Relaxed point defects in AsS (C2/c)

Each is one defect in a periodic cell, named by the atoms that it adds and removes. Nearby atoms may have rearranged, and its site needn't be the most stable one. Unless it was free, the lattice is the bulk crystal's, which may come from another functional.

Co in place of one As atom (As23CoS24, charge -3, atomic moments summing to 0.9 μB), loosely relaxed in r2SCAN+rVV10:
48
Lattice="-9.9557 0 0.0188 -3.0358 -4.6435 -8.6689 -1.9421 -9.287 8.6783" pbc="T T T"
As -10.074 -5.574 -7.496
S -6.397 -5.82 -7.276
S -3.29 -4.17 -6.554
S -9.008 -4.088 -6.19
S -10.696 -6.885 -5.767
As -7.368 -5.314 -5.275
As -8.721 -7.542 -4.943
As -3.936 -3.035 -4.715
As -4.008 -6.303 -3.545
As -5.65 -8.367 -3.374
As -10.996 -3.752 -3.258
S -6.981 -2.334 -2.73
S -12.172 -7.299 -2.567
S -9.259 -4.983 -2.479
S -4.285 -9.87 -2.402
S -9.884 -9.966 -1.947
S -4.657 -5.272 -1.683
S -6.693 -7.868 -1.437
As -7.917 -3.513 -1.257
S -1.738 -3.101 -1.207
As -13.059 -8.599 -0.963
As -9.763 -11.688 -0.477
As -9.906 -1.982 -0.44
As -5.023 -6.972 -0.243
As -9.807 -7.03 0.269
As -4.986 -2.304 0.327
As -4.792 -11.742 0.719
As -1.863 -5.514 0.984
As -6.909 -10.309 1.316
S -8.208 -6.102 1.532
S -10.167 -8.769 1.665
S -5.047 -3.967 1.86
S -13.327 -10.619 1.992
S -10.711 -4.2 2.455
S -2.731 -6.847 2.552
S -5.829 -8.88 2.699
S -7.783 -11.615 2.885
As -9.312 -5.665 3.445
As -10.895 -7.802 3.528
Co -4.478 -10.21 3.937
As -12.216 -10.777 4.66
As -6.21 -6.303 4.811
As -7.397 -8.597 5.028
S -4.153 -6.843 5.598
S -5.569 -9.806 5.794
S -11.752 -9.72 6.651
S -8.256 -8.321 7.202
As -4.613 -8.2 7.301

Co in place of one As atom (As23CoS24, charge -4), loosely relaxed in r2SCAN+rVV10:
48
Lattice="-9.9557 0 0.0188 -3.0358 -4.6435 -8.6689 -1.9421 -9.287 8.6783" pbc="T T T"
As -10.029 -5.486 -7.737
S -6.357 -5.721 -7.253
S -3.019 -4.153 -6.666
S -9.072 -4.073 -6.247
S -10.693 -6.9 -5.924
As -7.444 -5.294 -5.313
As -8.761 -7.552 -5.105
As -3.723 -2.91 -4.888
As -4.196 -6.297 -3.624
As -5.694 -8.433 -3.342
As -11.062 -3.977 -3.27
S -12.271 -7.127 -2.707
S -7.118 -2.261 -2.722
S -9.249 -5.08 -2.531
S -4.202 -9.795 -2.351
S -10.119 -9.906 -1.911
S -4.834 -5.223 -1.779
S -6.723 -7.887 -1.419
As -8.007 -3.524 -1.286
S -1.821 -3.394 -1.208
As -13.025 -8.39 -0.991
As -7.867 -12.516 -0.746
As -10.072 -2.117 -0.483
As -10.144 -11.526 -0.297
As -5.074 -6.889 -0.277
As -4.89 -2.143 0.2
As -9.764 -7.174 0.44
As -4.681 -11.813 0.487
As -6.925 -10.701 0.774
As -11.82 -5.753 1.209
S -8.165 -6.061 1.546
S -3.477 -10.408 1.696
S -4.973 -3.887 1.667
S -9.961 -8.811 1.962
S -10.728 -4.235 2.468
S -7.611 -11.583 2.725
S -5.657 -8.52 2.846
S -2.545 -6.976 2.925
As -9.183 -5.529 3.481
Co -4.535 -10.211 3.712
As -10.574 -7.74 3.82
As -12.439 -10.947 4.592
As -7.1 -8.515 4.612
As -6.076 -6.215 4.979
S -5.634 -9.865 5.594
S -4.187 -6.785 6.026
S -12.134 -9.867 6.608
S -8.325 -8.428 7.421

V in place of one As atom (As23S24V), loosely relaxed in r2SCAN+rVV10:
48
Lattice="-9.9557 0 0.0188 -3.0358 -4.6435 -8.6689 -1.9421 -9.287 8.6783" pbc="T T T"
As -9.973 -5.646 -7.416
S -6.3 -6.036 -7.247
S -8.814 -4.184 -6.162
S -3.092 -4.69 -5.81
S -10.597 -6.908 -5.686
As -7.229 -5.494 -5.265
As -8.653 -7.662 -4.881
As -4.376 -6.422 -3.742
As -5.743 -8.552 -3.26
As -10.673 -3.768 -3.248
S -12.323 -7.041 -2.861
S -7.243 -2.451 -2.821
S -4.084 -9.773 -2.398
S -9.141 -5.083 -2.265
S -4.926 -5.209 -1.948
S -9.761 -9.855 -1.835
S -6.664 -7.937 -1.293
S -1.66 -3.107 -1.325
As -12.95 -8.259 -1.115
As -7.968 -3.601 -1.048
As -9.934 -11.505 -0.315
As -4.998 -6.777 -0.342
As -9.924 -2.032 -0.298
As -5.286 -11.54 0.163
As -9.974 -7.166 0.394
As -4.946 -2.473 0.408
As -1.924 -5.551 1.128
As -7.026 -9.995 1.216
S -13.429 -10.96 1.481
S -8.252 -6.192 1.451
S -10.268 -8.778 1.939
S -5.068 -4.118 1.929
S -10.664 -4.148 2.419
V -5.511 -12.031 2.469
S -5.698 -8.658 2.475
S -7.624 -11.542 2.807
S -2.719 -6.728 2.851
As -9.216 -5.559 3.395
As -4.259 -10.107 3.45
As -10.812 -7.61 3.755
As -11.102 -10.958 4.989
As -6.161 -6.299 4.977
As -7.647 -8.432 5.338
S -4.24 -7.114 5.822
S -6.102 -9.797 6.209
S -11.66 -9.754 6.782
S -8.583 -7.914 7.327
As -4.946 -8.376 7.523

V in place of one As atom (As23S24V, charge -1, atomic moments summing to 0.9 μB), relaxed in r2SCAN+rVV10:
48
Lattice="-9.9557 0 0.0188 -3.0358 -4.6435 -8.6689 -1.9421 -9.287 8.6783" pbc="T T T"
As -9.998 -5.615 -7.424
S -2.94 -4.132 -6.424
S -8.776 -4.217 -6.163
S -10.723 -6.83 -5.684
As -7.28 -5.615 -5.24
As -8.824 -7.698 -4.88
As -4.085 -2.893 -4.905
As -3.953 -6.403 -3.667
As -5.728 -8.31 -3.458
As -10.765 -3.635 -3.394
S -7.277 -2.525 -3.088
S -12.177 -7.499 -2.714
S -4.476 -9.9 -2.48
S -9.287 -5.046 -2.468
S -9.449 -9.918 -1.831
S -4.473 -5.265 -1.824
S -6.712 -7.658 -1.54
S -1.633 -2.959 -1.419
As -7.964 -3.652 -1.293
S -11.424 -12.576 -1.167
As -13.149 -8.68 -1.08
As -7.594 -12.835 -0.843
As -4.976 -6.908 -0.358
As -9.806 -1.999 -0.437
As -9.675 -11.519 -0.26
As -10.07 -6.948 0.174
As -6.595 -10.829 0.447
As -5.041 -2.529 0.409
As -4.29 -11.771 0.883
As -1.99 -5.358 1.071
S -8.332 -5.967 1.183
S -3.318 -1.559 1.464
S -10.247 -8.628 1.642
S -5.295 -4.174 1.921
S -7.654 -11.675 2.277
S -3.51 -10.286 2.418
S -10.676 -4.042 2.403
S -6.278 -8.412 2.726
S -2.703 -6.643 2.744
As -9.182 -5.505 3.213
As -10.76 -7.571 3.529
V -5.105 -9.638 3.941
As -11.105 -10.896 4.814
As -6.136 -6.483 4.97
As -7.757 -8.443 5.369
S -4.25 -7.66 5.538
S -6.334 -10.061 5.912
S -11.49 -9.701 6.672

V in place of one As atom (As23S24V, charge +1, atomic moments summing to 2.3 μB), loosely relaxed in r2SCAN+rVV10:
48
Lattice="-9.9557 0 0.0188 -3.0358 -4.6435 -8.6689 -1.9421 -9.287 8.6783" pbc="T T T"
As -10.014 -5.785 -7.572
S -3.174 -4.053 -6.628
S -8.868 -4.265 -6.359
S -10.682 -6.962 -5.801
As -7.282 -5.512 -5.394
As -8.727 -7.676 -4.958
As -4.309 -3.419 -4.832
As -4.251 -6.467 -3.693
As -10.567 -3.906 -3.616
As -5.746 -8.577 -3.355
S -12.301 -7.188 -2.71
S -7.261 -2.31 -2.705
S -4.214 -9.899 -2.373
S -9.164 -4.998 -2.259
S -4.938 -5.292 -1.933
S -1.879 -3.101 -1.905
S -9.928 -9.934 -1.815
S -6.77 -8.001 -1.437
As -13.106 -8.422 -1.041
As -8.326 -3.316 -1.017
As -10.413 -1.754 -0.877
As -9.955 -11.678 -0.387
As -5.149 -6.883 -0.363
As -9.976 -7.217 0.322
As -4.952 -2.588 0.318
As -4.492 -11.396 1.101
S -8.334 -5.985 1.207
As -2.102 -5.956 1.214
S -3.298 -1.449 1.305
As -6.605 -10.01 1.428
S -9.916 -8.844 1.873
S -5.102 -4.183 1.893
S -10.99 -4.345 2.33
S -5.719 -8.387 2.698
S -7.724 -11.385 2.837
S -13.225 -10.64 2.86
S -2.447 -7.106 3.198
As -9.203 -5.432 3.193
As -10.284 -7.72 3.753
V -3.954 -8.987 4.199
As -10.896 -11.176 4.581
As -6.332 -6.205 4.925
As -7.496 -8.487 5.117
S -4.286 -6.916 5.713
S -11.944 -9.694 5.949
S -5.704 -9.719 5.882
S -8.406 -8.274 7.189
As -4.815 -8.282 7.437

V in place of one As atom (As23S24V, charge +2), relaxed in r2SCAN+rVV10:
48
Lattice="-9.9557 0 0.0188 -3.0358 -4.6435 -8.6689 -1.9421 -9.287 8.6783" pbc="T T T"
As -10.027 -5.663 -7.433
S -3.265 -4.011 -6.363
S -8.824 -4.184 -6.232
S -10.68 -6.898 -5.694
As -7.221 -5.511 -5.413
As -4.904 -3.544 -4.971
As -8.717 -7.672 -4.929
As -4.088 -6.505 -3.713
As -5.715 -8.497 -3.354
As -10.623 -3.798 -3.349
S -7.157 -2.501 -2.861
S -12.191 -7.33 -2.717
S -9.093 -5.152 -2.428
S -4.298 -9.903 -2.31
S -4.687 -5.236 -1.986
S -9.823 -10.006 -1.694
S -6.718 -7.818 -1.45
S -1.603 -3.212 -1.382
As -7.907 -3.737 -1.143
As -13.075 -8.473 -1.024
As -9.762 -11.835 -0.387
As -5.032 -6.803 -0.397
As -9.85 -2.17 -0.349
As -10.04 -7.129 0.272
As -5.05 -2.52 0.33
As -6.758 -10.348 0.909
As -4.714 -11.594 0.972
As -2.092 -5.688 1.052
S -3.317 -1.43 1.249
S -8.376 -6.041 1.289
S -10.185 -8.798 1.788
S -5.158 -4.144 1.882
S -5.823 -8.225 2.363
S -10.95 -4.273 2.394
S -7.824 -11.167 2.693
S -3.544 -10.404 2.875
S -2.678 -6.892 2.989
As -9.296 -5.537 3.268
V -4.286 -8.613 3.679
As -10.62 -7.752 3.688
As -11.009 -10.997 4.945
As -6.299 -6.133 4.967
As -7.541 -8.41 5.096
S -5.661 -9.672 5.512
S -4.216 -6.923 5.627
S -11.569 -9.842 6.772
S -8.305 -8.352 7.185
As -4.703 -8.432 7.253

V in place of one As atom (As23S24V, charge -2), loosely relaxed in r2SCAN+rVV10:
48
Lattice="-9.9557 0 0.0188 -3.0358 -4.6435 -8.6689 -1.9421 -9.287 8.6783" pbc="T T T"
As -9.966 -5.622 -7.642
S -6.32 -6.046 -7.233
S -3.133 -4.351 -7.048
S -8.853 -4.122 -6.38
S -10.72 -6.771 -5.879
As -7.349 -5.412 -5.325
As -8.837 -7.518 -4.935
S -4.521 -3.297 -3.992
As -11.087 -3.215 -3.9
As -4.469 -6.445 -3.641
As -5.778 -8.633 -3.216
S -7.615 -2.452 -3.113
S -12.398 -7.072 -2.86
S -4.083 -9.883 -2.437
S -9.272 -5.352 -2.056
S -9.812 -9.72 -1.992
S -1.931 -3.019 -1.804
S -5.039 -5.407 -1.747
S -11.676 -12.381 -1.36
S -6.648 -8.233 -1.185
As -8.249 -3.621 -1.249
As -12.931 -8.394 -1.146
As -8.023 -12.789 -1.043
As -10.253 -2.111 -0.597
As -10.015 -11.265 -0.359
As -5.012 -7.044 -0.229
As -9.769 -7.035 0.172
As -4.916 -2.516 0.369
As -4.813 -11.68 0.481
As -11.766 -5.537 0.954
S -8.14 -5.981 1.314
S -13.123 -10.641 1.731
As -6.705 -10.768 1.82
S -9.962 -8.68 1.875
S -5.135 -4.079 1.969
S -10.676 -4.052 2.241
S -5.961 -8.737 2.445
S -2.581 -6.747 2.646
As -9.159 -5.394 3.217
V -5.081 -12.11 3.265
As -4.252 -9.787 3.555
As -10.63 -7.523 3.612
As -11.331 -10.611 4.79
As -6.162 -6.291 4.913
As -7.646 -8.388 5.369
S -4.252 -7.016 5.841
S -6.104 -9.658 6.378
S -11.847 -9.626 6.721

Ti in place of one As atom (As23S24Ti, charge -1), relaxed in r2SCAN+rVV10:
48
Lattice="-9.9557 0 0.0188 -3.0358 -4.6435 -8.6689 -1.9421 -9.287 8.6783" pbc="T T T"
As -9.897 -5.583 -7.645
S -6.264 -6.014 -7.247
S -2.921 -4.138 -6.758
S -8.809 -4.106 -6.334
S -10.658 -6.799 -5.932
As -7.291 -5.422 -5.326
As -8.768 -7.576 -5.011
S -4.631 -3.171 -3.724
As -4.388 -6.29 -3.615
As -5.726 -8.503 -3.338
As -10.903 -3.851 -3.308
S -7.57 -2.268 -3.097
S -12.341 -7.052 -2.92
S -4.101 -9.839 -2.536
S -9.208 -5.065 -2.416
S -9.825 -9.7 -2.167
S -4.902 -5.382 -1.624
S -6.659 -8.152 -1.329
As -8.047 -3.5 -1.296
S -1.786 -3.275 -1.321
As -12.894 -8.411 -1.221
As -8.088 -12.7 -1.03
As -10.078 -11.164 -0.48
As -10.063 -2.117 -0.376
As -4.974 -7.137 -0.249
As -4.86 -2.446 0.313
As -4.939 -11.783 0.355
As -9.888 -7.2 0.37
As -1.88 -5.605 1.073
S -13.282 -10.416 1.187
As -7.058 -10.713 1.266
S -8.195 -6.143 1.382
S -5.078 -4.068 1.86
S -10.128 -8.77 1.969
S -10.653 -4.143 2.33
S -6.048 -9.14 2.629
S -2.629 -6.752 2.825
Ti -5.76 -11.716 3.138
As -3.993 -9.888 3.279
As -9.159 -5.49 3.322
As -10.699 -7.567 3.753
As -6.127 -6.36 4.822
As -11.543 -10.925 4.901
As -7.624 -8.457 5.344
S -4.242 -7.029 5.826
S -6.089 -9.661 6.451
S -12.04 -9.782 6.748
S -8.675 -7.7 7.21

Ti in place of one As atom (As23S24Ti, charge +1), relaxed in r2SCAN+rVV10:
48
Lattice="-9.9557 0 0.0188 -3.0358 -4.6435 -8.6689 -1.9421 -9.287 8.6783" pbc="T T T"
As -10 -5.787 -7.505
S -8.712 -4.306 -6.373
S -3.081 -3.971 -6.364
S -10.624 -6.905 -5.695
As -7.159 -5.614 -5.417
As -8.67 -7.706 -4.913
As -4.117 -3.043 -4.579
As -10.46 -3.77 -3.879
As -4.091 -6.451 -3.665
As -5.673 -8.528 -3.471
S -12.197 -7.352 -2.733
S -4.234 -9.98 -2.562
S -7.28 -2.311 -2.646
S -9.355 -4.909 -2.298
S -1.951 -2.77 -2.321
S -9.59 -9.911 -1.861
S -4.728 -5.399 -1.806
S -6.676 -8.027 -1.524
S -11.735 -12.454 -1.321
As -13.041 -8.662 -1.139
As -8.454 -3.285 -1.016
As -10.446 -1.625 -0.994
As -5.016 -7.09 -0.368
As -10.018 -11.461 -0.302
As -9.84 -7.064 0.131
As -5.032 -2.702 0.352
As -1.815 -5.47 0.885
As -4.427 -11.438 1.195
S -8.13 -6.077 1.187
S -3.292 -1.616 1.264
As -6.62 -10.037 1.535
S -10.068 -8.684 1.659
S -5.153 -4.261 1.946
S -10.576 -4.057 2.171
S -2.593 -6.69 2.582
S -7.707 -11.504 2.817
S -13.182 -10.518 2.909
As -9.089 -5.454 3.125
S -5.814 -8.8 3.216
As -10.643 -7.509 3.459
As -10.767 -11.078 4.503
Ti -4.394 -9.957 4.808
As -6.288 -6.403 4.917
As -7.824 -8.4 5.315
S -4.366 -7.472 5.687
S -11.89 -9.614 5.872
S -6.373 -9.851 6.409
As -5.072 -8.445 7.631

Ti in place of one As atom (As23S24Ti, charge +3), relaxed in r2SCAN+rVV10:
48
Lattice="-9.9557 0 0.0188 -3.0358 -4.6435 -8.6689 -1.9421 -9.287 8.6783" pbc="T T T"
As -9.959 -5.685 -7.66
S -2.537 -3.579 -6.461
S -8.796 -4.202 -6.401
S -10.711 -6.869 -5.936
As -7.276 -5.522 -5.407
As -8.796 -7.638 -5.038
As -3.315 -2.601 -4.601
As -4.246 -6.435 -3.922
As -5.77 -8.48 -3.379
S -7.774 -2.264 -3.259
As -10.897 -4.42 -3.235
S -12.262 -7.262 -3.066
S -4.234 -9.825 -2.442
S -9.058 -5.21 -2.252
S -4.742 -5.196 -2.142
S -9.622 -9.801 -1.903
S -6.634 -7.835 -1.393
As -12.965 -8.347 -1.26
S -1.888 -3.569 -1.344
As -8.178 -3.358 -1.346
As -10.354 -2.148 -0.577
As -4.909 -6.725 -0.513
As -9.906 -11.437 -0.379
As -4.957 -2.569 0.27
As -9.966 -7.482 0.575
As -4.721 -11.347 0.667
As -1.998 -5.981 1.264
S -3.283 -1.487 1.312
As -6.878 -10.188 1.411
S -8.269 -6.352 1.501
S -5.161 -4.165 1.832
S -3.671 -9.536 1.86
S -10.161 -9.015 2.223
S -5.412 -8.514 2.368
S -10.836 -4.444 2.434
S -7.269 -11.328 3.232
S -2.617 -7.009 3.277
As -9.188 -5.633 3.42
As -10.554 -7.773 4.025
Ti -3.984 -9.321 4.325
As -11.771 -11.505 4.514
As -6.113 -6.21 4.896
As -7.601 -8.324 5.226
S -4.195 -7.175 5.772
S -5.951 -9.695 6.049
S -12.462 -10.078 6.138
S -8.496 -7.905 7.202
As -4.93 -8.335 7.596

Ti in place of one As atom (As23S24Ti, atomic moments summing to 0.8 μB), loosely relaxed in r2SCAN+rVV10:
48
Lattice="-9.9557 0 0.0188 -3.0358 -4.6435 -8.6689 -1.9421 -9.287 8.6783" pbc="T T T"
As -9.992 -5.748 -7.569
S -8.827 -4.234 -6.373
S -3.003 -4.043 -6.338
S -10.636 -6.926 -5.795
As -7.236 -5.48 -5.407
As -8.683 -7.633 -4.949
As -3.771 -2.955 -4.517
As -4.252 -6.398 -3.706
As -10.572 -4.053 -3.506
As -5.724 -8.531 -3.325
S -12.287 -7.174 -2.794
S -7.394 -2.214 -2.732
S -4.191 -9.869 -2.387
S -9.022 -5.035 -2.229
S -9.667 -9.881 -1.986
S -4.885 -5.276 -1.891
S -1.858 -3.339 -1.719
S -6.698 -7.992 -1.365
As -13.019 -8.409 -1.086
As -8.272 -3.294 -0.996
As -10.43 -1.887 -0.784
As -9.887 -11.474 -0.419
As -5.05 -6.888 -0.335
As -9.853 -7.147 0.304
As -4.946 -2.582 0.333
As -4.513 -11.59 1.014
As -1.909 -5.643 1.016
S -8.216 -5.978 1.281
S -3.273 -1.442 1.295
As -6.767 -10.294 1.443
S -9.953 -8.715 1.898
S -5.066 -4.16 1.918
S -10.755 -4.102 2.234
S -13.092 -10.429 2.361
S -5.914 -8.61 2.675
S -2.555 -6.808 2.802
S -7.594 -11.59 3.054
As -9.173 -5.371 3.217
As -10.56 -7.526 3.671
Ti -4.431 -9.704 4.188
As -11.091 -11.22 4.571
As -6.305 -6.382 4.804
As -7.74 -8.476 5.256
S -4.322 -7.316 5.495
S -12.242 -9.858 5.961
S -6.116 -9.836 6.181
S -8.566 -7.92 7.288
As -4.922 -8.348 7.438

Ti in place of one As atom (As23S24Ti, charge +2, atomic moments summing to 0.8 μB), relaxed in r2SCAN+rVV10:
48
Lattice="-9.9557 0 0.0188 -3.0358 -4.6435 -8.6689 -1.9421 -9.287 8.6783" pbc="T T T"
As -9.966 -5.689 -7.651
S -2.579 -3.621 -6.517
S -8.831 -4.211 -6.366
S -10.749 -6.87 -5.938
As -7.322 -5.532 -5.362
As -8.853 -7.642 -5.006
As -3.354 -2.666 -4.638
As -4.209 -6.412 -3.947
As -5.745 -8.456 -3.426
S -7.724 -2.302 -3.254
As -10.926 -4.273 -3.222
S -12.244 -7.236 -3.055
S -4.228 -9.805 -2.464
S -9.118 -5.161 -2.244
S -4.727 -5.174 -2.17
S -9.659 -9.841 -1.908
S -6.637 -7.81 -1.451
As -12.974 -8.328 -1.264
S -1.882 -3.451 -1.322
As -8.156 -3.355 -1.332
As -10.297 -2.059 -0.562
As -4.925 -6.699 -0.543
As -9.924 -11.472 -0.376
As -4.964 -2.586 0.311
As -4.74 -11.375 0.621
As -9.957 -7.479 0.557
As -6.893 -10.207 1.344
As -1.988 -5.996 1.302
S -8.255 -6.331 1.449
S -3.301 -1.508 1.372
S -3.703 -9.575 1.821
S -5.194 -4.176 1.877
S -10.095 -9.015 2.201
S -5.424 -8.522 2.331
S -10.8 -4.442 2.426
S -7.295 -11.373 3.141
S -2.551 -7.053 3.284
As -9.142 -5.624 3.39
As -10.479 -7.772 4.006
Ti -4.07 -9.401 4.292
As -11.765 -11.37 4.619
As -6.116 -6.279 4.912
As -7.591 -8.41 5.25
S -4.208 -7.213 5.789
S -5.959 -9.771 6.109
S -12.308 -9.934 6.265
S -8.513 -7.946 7.207
As -4.932 -8.357 7.616

Ti in place of one As atom (As23S24Ti, charge -2, atomic moments summing to 0.6 μB), loosely relaxed in r2SCAN+rVV10:
48
Lattice="-9.9557 0 0.0188 -3.0358 -4.6435 -8.6689 -1.9421 -9.287 8.6783" pbc="T T T"
As -10.041 -5.837 -7.431
S -6.328 -5.824 -7.318
S -9.006 -4.242 -6.232
S -3.026 -5.212 -5.948
S -10.467 -7.126 -5.653
As -7.285 -5.369 -5.33
As -8.442 -7.691 -4.955
As -4.663 -6.311 -3.738
As -10.972 -3.404 -3.709
As -5.689 -8.647 -3.237
S -12.539 -6.736 -2.947
S -7.478 -2.548 -2.825
S -3.914 -9.723 -2.441
S -9.456 -5.198 -2.047
S -9.866 -9.814 -1.861
S -5.297 -5.269 -1.849
S -1.967 -2.87 -1.735
S -6.625 -8.242 -1.224
As -12.936 -8.06 -1.213
As -8.358 -3.616 -1.041
As -10.28 -1.92 -0.529
As -9.986 -11.454 -0.314
As -5.11 -6.88 -0.308
As -9.737 -7.184 0.302
As -4.877 -2.398 0.333
As -5.025 -11.591 0.433
As -11.698 -5.621 0.912
S -8.097 -6.16 1.448
As -6.898 -10.362 1.489
S -13.216 -10.848 1.719
S -4.777 -4.07 1.826
S -10.049 -8.775 1.953
S -10.608 -4.127 2.196
S -5.717 -8.696 2.542
S -2.619 -6.76 2.605
Ti -5.027 -12.335 2.829
S -7.261 -11.769 3.194
As -9.187 -5.484 3.297
As -4.172 -9.943 3.633
As -10.749 -7.564 3.664
As -11.182 -10.822 4.855
As -6.193 -6.252 4.967
As -7.624 -8.416 5.325
S -4.249 -6.969 5.831
S -6.035 -9.708 6.205
S -11.74 -9.601 6.646
S -8.591 -7.928 7.328
As -4.939 -8.237 7.538

Mn in place of one As atom (As23MnS24, atomic moments summing to 3.7 μB), loosely relaxed in r2SCAN+rVV10:
48
Lattice="-9.9557 0 0.0188 -3.0358 -4.6435 -8.6689 -1.9421 -9.287 8.6783" pbc="T T T"
As -9.911 -5.662 -7.663
S -3.01 -4.462 -7.143
S -8.776 -4.205 -6.346
S -10.7 -6.839 -5.928
Mn -2.536 -2.956 -5.472
As -7.29 -5.555 -5.344
As -8.827 -7.659 -5.002
S -4.67 -2.889 -4.675
As -4.248 -6.342 -3.86
As -5.767 -8.428 -3.476
As -10.778 -3.577 -3.471
S -7.359 -2.389 -2.97
S -12.308 -7.128 -2.917
S -9.302 -5.067 -2.653
S -4.26 -9.776 -2.503
S -4.848 -5.18 -2.054
S -9.919 -9.751 -1.935
S -6.767 -7.833 -1.542
S -1.799 -3.157 -1.524
S -11.682 -12.476 -1.271
As -8.088 -3.713 -1.328
As -13.08 -8.328 -1.201
As -8.031 -12.78 -1.027
As -5.092 -6.782 -0.497
As -10.035 -2.213 -0.411
As -10.043 -11.303 -0.309
As -9.957 -7.091 0.291
As -4.914 -2.571 0.314
As -5.246 -11.786 0.597
As -1.979 -5.568 1.033
S -8.28 -6.008 1.296
S -3.252 -1.517 1.389
S -13.285 -10.796 1.693
S -10.129 -8.693 1.859
S -5.165 -4.173 1.875
As -7.095 -10.921 2.25
S -10.775 -4.102 2.303
S -6.019 -8.943 2.69
S -2.682 -6.761 2.776
As -9.224 -5.411 3.255
As -4.121 -9.749 3.555
As -10.708 -7.526 3.664
As -11.193 -10.778 4.945
As -6.268 -6.305 4.964
As -7.674 -8.454 5.448
S -4.315 -6.967 5.865
S -6.066 -9.683 6.417
S -11.774 -9.77 6.832

Mn in place of one As atom (As23MnS24, charge -2, atomic moments summing to 3.9 μB), relaxed in r2SCAN+rVV10:
48
Lattice="-9.9557 0 0.0188 -3.0358 -4.6435 -8.6689 -1.9421 -9.287 8.6783" pbc="T T T"
As -9.952 -5.673 -7.621
S -6.302 -6.164 -7.185
S -2.895 -4.326 -7.061
S -8.828 -4.212 -6.318
S -10.752 -6.868 -5.909
As -7.343 -5.544 -5.274
Mn -3.376 -3.323 -4.994
As -8.88 -7.66 -4.932
As -4.037 -5.788 -3.886
As -5.889 -8.367 -3.552
As -10.745 -3.675 -3.48
S -12.219 -6.813 -2.87
S -7.323 -2.385 -2.761
S -4.285 -9.633 -2.627
S -9.233 -5.077 -2.485
S -4.852 -4.959 -1.982
S -9.851 -9.787 -1.925
S -6.797 -7.829 -1.558
S -1.802 -3.198 -1.543
As -3.148 -8.151 -1.343
As -8.122 -3.669 -1.136
As -8.054 -12.879 -0.948
As -5.117 -6.7 -0.575
As -10.13 -2.176 -0.366
As -10.066 -11.35 -0.313
As -9.952 -7.205 0.4
As -4.916 -2.568 0.4
As -4.835 -11.739 0.456
As -1.992 -5.679 1.081
S -8.315 -6.076 1.425
S -13.153 -10.563 1.512
As -6.914 -10.529 1.538
S -10.113 -8.771 2.006
S -5.186 -4.178 1.955
S -10.842 -4.163 2.351
S -5.748 -8.97 2.75
S -2.728 -6.872 2.812
S -7.546 -11.934 3.105
As -9.312 -5.447 3.365
As -4.06 -10.222 3.572
As -10.773 -7.588 3.769
As -11.149 -10.83 4.987
As -6.114 -6.342 5.001
As -7.59 -8.471 5.365
S -4.238 -7.044 6.002
S -6.095 -9.751 6.441
S -11.814 -9.783 6.839
S -8.652 -7.818 7.282

Mn in place of one As atom (As23MnS24, charge -4, atomic moments summing to 3.8 μB), loosely relaxed in r2SCAN+rVV10:
48
Lattice="-9.9557 0 0.0188 -3.0358 -4.6435 -8.6689 -1.9421 -9.287 8.6783" pbc="T T T"
As -9.911 -5.689 -7.639
S -6.249 -5.93 -7.095
S -2.843 -4.255 -6.884
S -8.918 -4.18 -6.295
S -10.63 -6.957 -5.944
As -7.346 -5.391 -5.206
As -8.729 -7.626 -4.959
Mn -3.229 -3.147 -4.805
As -4.204 -5.509 -3.872
As -5.81 -8.586 -3.531
As -11.018 -3.634 -3.541
S -12.339 -6.638 -3.009
S -7.632 -2.724 -2.749
S -4.12 -9.691 -2.58
S -9.818 -9.779 -1.967
S -5.037 -4.951 -1.854
S -6.705 -8.108 -1.505
S -9.319 -5.484 -1.5
S -1.964 -3.142 -1.529
As -13.012 -8.025 -1.408
As -8.31 -3.675 -0.81
As -5.134 -6.805 -0.575
As -10.036 -11.366 -0.374
As -10.332 -2.123 -0.35
As -9.642 -7.246 0.38
As -4.746 -2.432 0.403
As -4.885 -11.779 0.474
As -11.673 -5.792 0.935
S -13.186 -10.502 1.378
As -6.96 -10.558 1.548
S -8.083 -6.251 1.683
S -4.911 -4.08 1.923
S -9.97 -8.929 2.197
S -10.676 -4.249 2.285
S -5.79 -8.868 2.552
S -2.649 -6.911 2.6
S -7.405 -11.815 3.308
As -4.084 -10.073 3.428
As -9.284 -5.569 3.463
As -10.813 -7.695 3.77
As -6.079 -6.309 4.94
As -11.349 -10.938 4.999
As -7.567 -8.45 5.262
S -4.211 -7.03 5.949
S -6.079 -9.76 6.309
S -11.849 -9.765 6.821
S -8.621 -7.829 7.202
As -5.003 -8.26 7.63

Mn in place of one As atom (As23MnS24, charge -3, atomic moments summing to 3.3 μB), loosely relaxed in r2SCAN+rVV10:
48
Lattice="-9.9557 0 0.0188 -3.0358 -4.6435 -8.6689 -1.9421 -9.287 8.6783" pbc="T T T"
As -9.941 -5.721 -7.623
S -6.271 -5.94 -7.14
S -2.9 -4.357 -6.865
S -8.936 -4.199 -6.298
S -10.646 -6.993 -5.924
As -7.364 -5.422 -5.249
As -8.731 -7.663 -4.982
Mn -3.256 -3.186 -4.838
As -4.16 -5.643 -3.796
As -5.741 -8.456 -3.602
As -10.986 -3.622 -3.625
S -12.295 -6.673 -2.88
S -4.108 -9.656 -2.652
S -7.61 -2.699 -2.745
S -9.873 -9.778 -1.997
S -5.024 -5.019 -1.828
S -2.002 -3.115 -1.657
S -6.742 -8.034 -1.628
S -9.37 -5.428 -1.583
As -13.045 -8.088 -1.343
As -8.378 -3.644 -0.835
As -5.187 -6.851 -0.535
As -10.075 -11.347 -0.388
As -10.402 -2.068 -0.432
As -9.657 -7.26 0.354
As -4.779 -2.449 0.384
As -4.875 -11.86 0.528
As -11.686 -5.794 0.922
S -13.184 -10.615 1.497
As -6.95 -10.616 1.57
S -8.063 -6.253 1.592
S -4.934 -4.108 1.889
S -9.977 -8.897 2.132
S -10.644 -4.256 2.213
S -5.802 -8.944 2.607
S -2.627 -6.884 2.633
S -7.436 -11.848 3.319
As -9.227 -5.56 3.386
As -4.095 -10.125 3.525
As -10.762 -7.665 3.753
As -11.296 -10.935 4.937
As -6.165 -6.32 4.906
As -7.639 -8.457 5.3
S -4.265 -7.022 5.868
S -6.111 -9.727 6.331
S -11.876 -9.745 6.73
S -8.675 -7.827 7.24
As -5.02 -8.208 7.601
